Relaxed structures from a DFT study of an O vacancy near the interface of Al2O3 on Al0.25Ga0.75N(0001)

They can include metastable forms and reference structures, such as a clean host or a free molecule. Learned potentials proposed many of the starting structures, and made any amorphous part.

A periodic cell (Al142Ga112H8N150O157, charge +1, net moment 1 μB), relaxed in HSE06:
569
Lattice="11.037 11.47 0 -11.92 11.47 0 -0.3357 -0.4538 23.5157" pbc="T T T"
N -8.424 12.354 0.013
N 3.06 12.372 0.033
N -6.34 14.652 0.041
N 5.146 14.655 0.049
N 2.535 3.998 0.121
N -0.518 4.787 0.141
N -3.622 5.492 0.088
N 0.791 10.076 0.07
N 2.101 15.465 0.101
N -0.962 16.26 0.112
N -4.071 16.963 0.065
N 0.363 21.56 0.06
N 0.364 1.68 0.21
N 4.715 6.295 0.204
N -4.555 8.599 0.177
N 6.921 8.596 0.185
N -7.527 9.33 0.248
N 3.948 9.342 0.245
N -0.082 13.15 0.21
N -3.195 13.868 0.159
N 8.3 13.866 0.178
N 4.272 17.767 0.201
N 1.738 7.08 0.287
N -1.441 7.83 0.348
N -2.363 10.918 0.332
N 9.12 10.918 0.328
N -5.382 11.635 0.318
N 6.101 11.639 0.328
N 1.297 18.551 0.276
N -1.876 19.312 0.319
Al -6.745 12.93 0.727
Ga -9.73 13.646 0.728
Ga 1.734 13.662 0.738
Ga -4.571 15.191 0.691
Ga 6.929 15.189 0.71
Ga -0.987 2.998 0.778
Ga 1.233 5.246 0.822
Ga -1.9 5.986 0.838
Ga -4.934 6.768 0.781
Al 3.493 7.576 0.848
Ga -8.91 10.624 0.757
Ga 2.562 10.622 0.759
Ga -0.53 11.341 0.819
Al 4.754 12.936 0.755
Ga -1.446 14.478 0.758
Ga -7.596 15.936 0.768
Ga 3.883 15.946 0.771
Ga 0.786 16.726 0.799
Ga -2.344 17.47 0.806
Ga -5.376 18.234 0.78
Al 3.046 19.049 0.846
Ga -0.958 22.806 0.812
Ga 0.348 8.33 0.88
Ga -2.815 9.09 0.907
Ga 8.672 9.09 0.898
Al -5.813 9.838 0.861
Al 5.672 9.839 0.867
Al -3.639 12.189 0.886
Al 7.854 12.185 0.895
Ga -0.084 19.823 0.85
N -0.961 2.968 2.724
N 4.314 4.493 2.726
N -4.957 6.799 2.735
N 6.521 6.8 2.733
N 3.397 7.565 2.732
N -5.821 9.89 2.746
N 5.657 9.893 2.749
N -8.929 10.668 2.718
N 2.547 10.672 2.713
N -6.751 12.865 2.671
N 4.731 12.867 2.681
N -9.767 13.639 2.703
N 1.711 13.642 2.701
N -1.407 14.44 2.707
N -4.525 15.197 2.687
N 6.956 15.195 2.699
N 3.873 15.961 2.725
N 2.955 19.031 2.732
N 1.241 5.301 2.769
N -1.866 6.009 2.783
N 0.391 8.303 2.808
N -2.757 9.088 2.82
N 8.723 9.089 2.814
N -0.532 11.37 2.754
N 10.948 11.37 2.753
N -3.68 12.152 2.761
N 7.801 12.151 2.769
N 0.799 16.771 2.751
N -2.309 17.483 2.76
N -0.05 19.776 2.79
Ga -7.614 9.367 3.347
Ga 3.866 9.368 3.349
Al -5.422 11.653 3.338
Al 6.063 11.652 3.346
Al -8.478 12.4 3.337
Al 2.999 12.403 3.34
Ga -6.284 14.664 3.32
Ga 5.196 14.669 3.332
Ga 2.107 15.45 3.349
Ga 0.368 1.694 3.363
Ga 2.551 3.973 3.351
Ga -0.526 4.744 3.397
Ga -3.651 5.504 3.369
Ga 4.752 6.284 3.352
Al 1.685 7.042 3.385
Ga -1.416 7.804 3.396
Ga -4.531 8.579 3.409
Ga 6.953 8.578 3.406
Ga 0.807 10.116 3.402
Ga -2.32 10.888 3.397
Ga 9.165 10.886 3.398
Ga -0.08 13.169 3.357
Ga -3.19 13.947 3.354
Ga 8.295 13.943 3.366
Ga -0.971 16.219 3.379
Ga -4.09 16.974 3.356
Ga 4.309 17.757 3.354
Al 1.239 18.515 3.372
Ga -1.853 19.276 3.381
Ga 0.367 21.584 3.398
N -5.403 11.647 5.237
N 6.078 11.649 5.244
N 0.312 1.72 5.319
N -2.698 2.476 5.322
N 2.543 3.975 5.302
N -3.672 5.543 5.319
N -6.687 6.314 5.31
N 4.792 6.315 5.309
N 1.665 7.033 5.279
N -1.446 7.836 5.34
N -7.642 9.385 5.297
N 3.837 9.387 5.296
N -10.655 10.126 5.342
N 0.824 10.126 5.343
N -2.309 10.837 5.346
N 9.171 10.838 5.348
N -8.518 12.366 5.254
N 2.962 12.367 5.253
N -0.131 13.192 5.311
N -3.141 13.946 5.311
N -6.279 14.684 5.277
N 5.201 14.686 5.284
N 2.101 15.447 5.297
N -0.994 16.177 5.337
N -4.112 17.015 5.308
N 1.221 18.505 5.271
N -1.887 19.308 5.331
N -0.552 4.706 5.352
N -4.494 8.56 5.357
N 6.986 8.563 5.355
Ga 2.096 2.191 5.949
Ga -4.066 3.733 5.926
Ga 4.318 4.507 5.891
Ga -1.877 6.024 5.928
Al -4.953 6.805 5.916
Al 6.528 6.806 5.908
Ga -8.053 7.581 5.916
Ga 3.429 7.582 5.918
Ga 0.346 8.325 5.938
Al -2.749 9.084 5.932
Al 8.733 9.085 5.931
Ga -5.851 9.868 5.912
Ga 5.63 9.868 5.914
Al -8.93 10.631 5.923
Al 2.551 10.631 5.922
Ga -3.639 12.15 5.92
Ga 7.844 12.15 5.929
Ga -6.747 12.899 5.898
Ga 4.733 12.9 5.903
Ga 1.653 13.663 5.944
Al -1.42 14.429 5.942
Ga -4.509 15.205 5.913
Ga 3.876 15.978 5.895
Ga 0.779 16.725 5.948
Ga -2.318 17.497 5.918
Ga -0.096 19.797 5.935
Ga -0.09 -0.082 5.965
Al -0.976 2.956 5.954
Ga 1.223 5.252 5.957
Ga -0.533 11.388 5.958
N 4.266 4.498 7.832
N -4.952 6.806 7.803
N 6.529 6.809 7.795
N -2.732 9.095 7.826
N 8.75 9.101 7.827
N -8.915 10.607 7.824
N 2.568 10.608 7.819
N -6.764 12.917 7.848
N 3.825 15.967 7.834
N -0.059 -0.049 7.922
N 2.056 2.228 7.926
N -0.983 2.905 7.864
N -4.046 3.702 7.877
N 1.248 5.226 7.932
N -1.866 6.011 7.868
N -8.049 7.621 7.869
N 3.43 7.624 7.87
N 0.346 8.313 7.884
N -5.898 9.876 7.858
N 5.583 9.878 7.86
N -0.501 11.418 7.912
N -3.641 12.175 7.876
N 7.841 12.178 7.886
N 4.718 12.919 7.852
N 1.615 13.699 7.92
N -1.426 14.376 7.852
N -4.488 15.173 7.865
N 0.806 16.698 7.922
N -2.306 17.484 7.858
N -0.096 19.787 7.883
Ga -6.727 6.297 8.422
Ga 4.756 6.3 8.415
Ga -4.524 8.619 8.438
Ga 6.958 8.62 8.437
Al -3.178 13.919 8.449
Ga -6.297 14.706 8.435
Ga 5.181 14.708 8.445
Al 0.328 1.691 8.545
Al -2.733 2.45 8.465
Al 2.57 3.97 8.481
Ga -0.576 4.719 8.509
Ga -3.642 5.525 8.473
Ga 1.677 7.052 8.509
Ga -1.424 7.793 8.504
Al -7.626 9.379 8.468
Al 3.856 9.38 8.467
Ga -10.672 10.096 8.535
Ga 0.81 10.093 8.525
Ga -2.288 10.884 8.486
Ga 9.193 10.889 8.499
Ga -5.425 11.661 8.495
Ga 6.058 11.663 8.5
Ga -8.526 12.391 8.508
Ga 2.954 12.391 8.501
Al -0.116 13.159 8.531
Al 2.126 15.443 8.476
Ga -1.018 16.191 8.495
Ga -4.083 16.996 8.463
Ga 1.233 18.525 8.505
Ga -1.866 19.265 8.501
N -2.709 2.474 10.349
N -6.719 6.274 10.345
N 4.765 6.281 10.335
N -3.156 13.939 10.331
N 2.648 3.98 10.393
N -3.675 5.54 10.423
N -4.55 8.698 10.373
N 6.934 8.702 10.371
N -7.631 9.413 10.365
N 3.852 9.416 10.364
N -2.269 10.878 10.428
N 9.212 10.889 10.445
N -6.323 14.741 10.372
N 5.154 14.745 10.383
N 2.202 15.454 10.387
N -4.115 17.011 10.412
N -1.864 19.234 10.449
N 0.3 1.687 10.498
N -0.612 4.701 10.48
N 1.691 7.025 10.484
N -1.42 7.761 10.45
N -10.633 10.047 10.501
N 0.854 10.041 10.484
N -5.467 11.674 10.454
N 6.018 11.679 10.461
N -8.554 12.361 10.478
N 2.927 12.361 10.47
N -0.145 13.15 10.482
N -1.054 16.171 10.464
N 1.244 18.5 10.479
Ga -4.081 3.719 10.924
Ga 1.226 5.196 10.892
Ga -4.523 15.189 10.905
Ga 0.78 16.673 10.882
Al -1.028 2.935 11.047
Al 4.379 4.563 10.983
Ga -4.984 6.869 10.959
Ga 6.5 6.871 10.958
Ga -7.993 7.599 10.97
Ga 3.492 7.6 10.968
Ga -2.739 9.106 10.988
Ga 8.744 9.113 10.993
Al -5.894 9.911 10.99
Al 5.59 9.912 10.986
Ga -3.643 12.152 11.039
Ga -6.798 12.983 11.022
Ga 4.681 12.983 11.022
Ga 1.642 13.696 11.036
Al -1.475 14.403 11.015
Al 3.929 16.029 11
Ga 2.084 2.228 11.062
Ga 0.337 8.257 11.14
Al -8.93 10.602 11.109
Al 2.55 10.604 11.101
Ga 7.837 12.16 11.059
Ga -0.108 19.731 11.141
Ga -1.947 6.015 11.174
Ga -11.983 11.291 11.181
Ga -0.507 11.275 11.154
Ga -2.39 17.486 11.166
H -3.605 12.15 12.573
H 7.868 12.187 12.599
O 1.13 4.965 12.721
O -4.901 7.349 12.726
O 6.592 7.362 12.722
O -6.164 9.915 12.732
O 5.322 9.924 12.728
O -4.593 14.853 12.741
O 0.679 16.462 12.716
O -7.62 7.486 12.776
O 3.875 7.492 12.773
O -2.429 8.945 12.81
O -7.174 13.487 12.846
O 4.298 13.478 12.846
O -1.527 14.459 12.84
O 6.882 14.842 12.759
O -7.189 16.233 12.751
O 4.256 16.212 12.783
O -2.856 20.447 12.817
O -1.08 2.97 12.878
O -0.244 10.664 12.94
O -8.897 10.791 12.905
O 2.579 10.805 12.903
O 1.884 2.409 12.992
O -2.491 6.117 13.014
O 0.224 7.853 13.04
O 1.452 13.895 12.957
O -2.929 17.601 13
O -0.211 19.359 13.042
O -0.69 22.209 12.99
Al -3.344 7.647 13.552
Al 5.239 14.839 13.641
Al -6.231 14.859 13.624
Al 0.08 14.989 13.596
Al -3.769 19.138 13.55
Al 0.52 3.525 13.661
Al -6.174 8.303 13.693
Al 5.318 8.309 13.692
Al -3.171 14.35 13.73
Al -2.733 2.858 13.76
Al 3.999 6.048 13.788
Al 0.829 6.354 13.776
Al -7.33 10.746 13.844
Al 4.154 10.749 13.83
Al 3.536 17.523 13.801
Al 0.383 17.851 13.778
Al -0.921 9.175 13.917
Al -1.352 20.678 13.939
Al -8.583 13.617 13.984
Al 2.881 13.604 13.973
Al 1.103 11.144 14.152
Al -10.342 11.156 14.185
O -3.275 12.758 14.548
O -0.378 5.387 14.621
O 2.411 6.147 14.631
O 8.242 12.757 14.634
O -0.831 16.925 14.632
O 1.954 17.632 14.657
Al -2.153 5.721 14.797
O -4.522 8.563 14.758
O 6.956 8.575 14.752
O -6.37 11.871 14.829
O 5.07 11.885 14.835
O -7.765 14.985 14.848
Al -2.605 17.203 14.787
O -6.385 6.784 14.915
O 5.094 6.792 14.918
O -7.244 9.311 14.874
O 4.241 9.326 14.866
O -0.087 12.315 14.878
O 3.706 14.921 14.897
O -1.902 7.613 15.002
O -8.805 12.139 14.992
O 2.623 12.162 15.008
O -2.888 15.443 15.042
O -2.368 19.103 14.992
O 0.447 0.814 15.065
O -2.459 3.972 15.058
O 0.717 9.644 15.107
O -2.015 10.192 15.076
O 9.477 10.212 15.115
O -5.227 14.399 15.086
O 6.256 14.382 15.09
O 0.299 21.125 15.124
Al -1.81 11.918 15.162
Al 9.73 11.931 15.256
O 0.362 14.858 15.328
O 0.841 3.366 15.401
Al -4.874 12.573 15.425
Al 6.589 12.553 15.438
O -4.406 17.328 15.537
O -3.96 5.863 15.563
Al 8.011 9.546 15.832
Al -3.473 9.552 15.827
Al -4.984 7.246 16.006
Al 6.507 7.25 16.004
Al -3.978 4.141 16.185
Al -4.406 15.613 16.186
Al -0.115 4.763 16.332
Al -0.58 16.227 16.309
Al 2.381 6.322 16.398
O -4.174 11.037 16.397
O 7.258 11.008 16.403
Al -7.385 12.215 16.366
Al 4.032 12.241 16.375
Al 0.038 13.407 16.378
Al 1.903 17.805 16.428
Al 4.027 9.037 16.548
Al 0.554 1.941 16.559
Al -7.459 9.023 16.563
Al -7.547 15.313 16.588
Al 3.897 15.29 16.629
O -8.976 8.09 16.733
O 2.536 8.075 16.689
Al 0.972 9.01 16.712
O -1.671 12.785 16.665
O -1.162 1.294 16.78
O -2.191 17.175 16.831
Al 0.539 20.582 16.77
O -1.727 5.716 16.851
O 0.758 6.17 16.867
Al -1.859 7.495 16.919
O 0.31 17.569 16.935
Al -2.298 18.953 16.914
O -3.503 8.21 17.001
O -5.741 12.814 17.044
O 5.697 12.8 17.041
O -3.951 19.658 16.988
O -8.088 13.722 17.141
O -6.177 7.938 17.226
O 5.305 7.964 17.225
O -5.977 15.882 17.239
O 5.485 15.867 17.243
O 3.278 5.094 17.289
O -0.687 8.801 17.323
O -7.505 10.655 17.309
O 3.913 10.668 17.328
O 3.385 13.717 17.287
O 2.831 16.575 17.308
O -1.12 20.242 17.302
O -0.629 14.868 17.515
O -0.199 3.425 17.554
O 0.971 12.596 17.596
O -2.987 3.708 17.672
O -3.409 15.155 17.668
Al -4.706 11.78 17.929
Al 6.721 11.756 17.925
Al -2.27 13.838 17.925
Al -1.869 2.386 17.952
O -10.408 12.805 18.009
O 1.542 9.715 18.304
O -9.912 9.805 18.353
Al -2.386 5.24 18.561
O 8.045 12.571 18.647
Al -2.837 16.707 18.552
Al 1.09 11.369 18.732
O -3.357 12.552 18.67
Al -8.653 13.698 18.815
O -1.737 7.145 18.897
Al 5.069 7.586 18.941
O -2.198 18.596 18.875
Al -6.401 7.588 18.953
Al -1.156 9.162 19.031
Al 3.021 13.758 19.027
Al 5.496 16.036 19.048
Al -1.644 20.673 18.982
O -5.525 10.704 19.072
O 5.881 10.717 19.092
Al -10.395 11.381 19.099
Al -6.025 16.016 19.055
O 2.108 3.587 19.224
Al 2.942 5.205 19.244
O 8.679 10.025 19.222
O -2.696 10.052 19.239
Al -7.358 10.575 19.216
Al 4.064 10.554 19.212
O 1.711 15.003 19.225
Al 2.487 16.703 19.228
O -1.073 22.39 19.184
Al 0.28 3.357 19.336
O -6.807 5.911 19.308
O 4.653 5.926 19.301
O -7.726 8.737 19.264
O 3.733 8.732 19.277
Al -0.141 14.855 19.3
O 1.694 6.55 19.374
O -1.261 13.49 19.429
O 1.256 18.033 19.373
O -0.929 2.066 19.48
O -0.831 4.841 19.494
Al 1.946 8.345 19.518
O -0.452 10.893 19.491
O 2.743 11.945 19.495
O -8.508 11.991 19.47
O -7.137 14.673 19.534
O -1.263 16.309 19.47
Al 1.509 19.845 19.521
O -3.923 5.126 19.593
Al -1.991 11.86 19.614
Al 9.405 11.86 19.563
O 4.484 14.651 19.603
O -4.385 16.585 19.575
Al -0.18 6.539 19.711
Al -4.306 9.603 19.691
Al 7.101 9.618 19.729
Al -0.623 18.045 19.677
O -4.959 8.023 19.793
O 6.482 8.029 19.814
O 0.138 8.376 20.007
O -0.315 19.897 19.952
O -10.328 11.122 21.014
O 0.548 3.523 21.223
O 3.048 5.038 21.178
O -7.476 10.534 21.188
O 3.985 10.573 21.172
O -5.204 13.476 21.221
O 0.115 15.013 21.196
O 2.626 16.498 21.155
O -9.424 8.594 21.341
O 2.05 8.693 21.324
O -2.598 12.006 21.315
O 8.867 11.993 21.298
O 6.303 13.443 21.276
O -8.511 13.67 21.428
O 3.007 13.68 21.357
Al -6.695 14.327 21.421
O -6.126 16.154 21.421
O -1.113 17.747 21.443
O -2.534 3.76 21.496
Al -3.873 5.042 21.542
O -0.668 6.266 21.479
O -4.222 9.677 21.469
O 7.226 9.683 21.5
Al -8.73 11.843 21.542
Al 4.864 14.353 21.506
O -2.977 15.228 21.468
O 5.375 16.165 21.467
Al -4.328 16.512 21.512
O -3.479 6.833 21.616
O -6.65 7.564 21.581
O 4.809 7.57 21.599
O -1.483 9.142 21.642
Al 2.797 11.881 21.617
O -3.909 18.313 21.604
O -1.899 20.66 21.616
Al 0.037 20.988 21.625
Al -0.878 4.444 21.75
Al -4.854 8.005 21.743
Al 0.395 9.368 21.675
Al 1.802 15.034 21.736
Al -1.324 15.932 21.714
Al 2.244 3.551 21.751
Al 6.623 7.995 21.758
Al -3.592 13.509 21.783
Al 7.923 13.497 21.801
Al 4.034 17.291 21.85
Al 4.469 5.815 21.854
Al -7.804 8.928 21.898
Al 3.684 8.948 21.902
Al -1.877 7.412 22.044
Al -2.731 10.393 22.033
Al 8.75 10.389 22.025
Al -2.294 18.923 22.006
H 0.017 1.207 22.707
H -0.433 12.677 22.707
H 1.361 6.623 22.785
H -5.692 11.163 22.809
H 5.811 11.176 22.82
H 0.93 18.127 22.773
